Relaxed structures from a DFT study of the gas-phase reaction Si(OCH3)3(CH2CH2CH3) + SiF(OSiH3)3 → SiF(OCH3)2(CH2CH2CH3) + Si(OCH3)(OSiH3)3; second reactant: a molecular model of a fluoride, surface modeled: silica

They can include metastable forms and fragments. Learned potentials proposed many of the starting structures.

A free molecule (5 C, 1 F, 13 H, 2 O and 1 Si atoms, singlet), relaxed in ωB97X-D3(BJ):
22
pbc="F F F"
C 1.9 -0.602 -1.33
H 2.849 -0.313 -1.81
H 1.136 0.136 -1.623
H 1.599 -1.577 -1.748
C 2.051 -0.68 0.19
H 2.867 -1.379 0.438
H 2.36 0.305 0.579
C 0.768 -1.125 0.912
H 0.966 -1.266 1.989
H 0.438 -2.112 0.539
Si -0.653 0.05 0.793
F -1.809 -0.487 1.776
O -0.167 1.527 1.255
C -0.983 2.688 1.189
H -0.375 3.554 1.489
H -1.358 2.85 0.165
H -1.843 2.605 1.875
O -1.338 0.196 -0.684
C -1.972 -0.88 -1.355
H -2.478 -0.484 -2.248
H -2.724 -1.369 -0.712
H -1.234 -1.635 -1.678

The products' complex (6 C, 1 F, 25 H, 6 O and 5 Si atoms, singlet), relaxed in ωB97X-D3(BJ):
43
pbc="F F F"
C 3.055 3.048 2.029
H 3.713 2.168 1.94
H 2.727 3.111 3.08
H 3.659 3.944 1.811
C 1.858 2.934 1.086
H 1.234 3.841 1.167
H 2.21 2.907 0.041
C 0.998 1.692 1.36
H 1.594 0.769 1.262
H 0.626 1.703 2.4
Si -0.448 1.547 0.228
O 1.252 -1.254 -0.328
C 2.063 -0.895 -1.439
H 2.793 -1.692 -1.657
H 1.453 -0.704 -2.336
H 2.599 0.032 -1.188
O -1.527 2.769 0.355
C -2.32 2.973 1.513
H -2.973 3.84 1.338
H -2.949 2.092 1.727
H -1.692 3.182 2.397
O 0.055 1.501 -1.311
C -0.772 1.545 -2.463
H -0.258 2.13 -3.241
H -1.744 2.018 -2.249
H -0.945 0.524 -2.839
F -1.275 0.21 0.614
Si 0.127 -2.42 -0.431
O -0.403 -2.746 1.055
Si -0.593 -2.131 2.564
H -1.989 -1.667 2.754
H -0.31 -3.22 3.532
H 0.348 -1.011 2.804
O -1.108 -1.988 -1.401
Si -2.732 -1.773 -1.263
H -3.192 -2.048 0.118
H -3.401 -2.712 -2.2
H -3.088 -0.386 -1.65
O 0.788 -3.752 -1.092
Si 0.256 -4.781 -2.258
H 1.111 -5.992 -2.223
H 0.36 -4.143 -3.595
H -1.159 -5.162 -2.011

The reactants' complex (6 C, 1 F, 25 H, 6 O and 5 Si atoms, singlet), relaxed in ωB97X-D3(BJ):
43
pbc="F F F"
C 0.673 2.268 3.264
H -0.153 1.622 3.606
H 0.289 2.879 2.432
H 0.932 2.953 4.087
C 1.882 1.438 2.833
H 2.667 2.113 2.453
H 2.31 0.932 3.716
C 1.554 0.386 1.761
H 2.46 -0.189 1.506
H 0.833 -0.351 2.149
Si 0.847 1.073 0.197
O 1.031 0.062 -1.098
C 2.324 -0.289 -1.572
H 2.967 -0.655 -0.756
H 2.214 -1.096 -2.31
H 2.815 0.573 -2.056
O -0.77 1.307 0.352
C -1.487 2.385 -0.216
H -1.423 2.38 -1.317
H -2.545 2.284 0.068
H -1.113 3.353 0.159
O 1.623 2.483 -0.132
C 1.584 3.152 -1.378
H 2.603 3.476 -1.647
H 0.941 4.046 -1.314
H 1.2 2.504 -2.185
F 1.276 -2.778 -0.126
Si -0.286 -2.679 -0.391
O -0.571 -2.302 -1.932
Si -1.008 -1.051 -2.907
H -1.655 0.037 -2.142
H 0.155 -0.549 -3.675
H -1.996 -1.603 -3.87
O -0.904 -4.149 -0.109
Si -2.166 -4.975 -0.766
H -3.275 -4.034 -1.08
H -2.628 -5.976 0.225
H -1.741 -5.661 -2.011
O -0.89 -1.601 0.639
Si -2.313 -1.042 1.242
H -3.085 -0.3 0.217
H -2.048 -0.204 2.43
H -3.123 -2.222 1.655
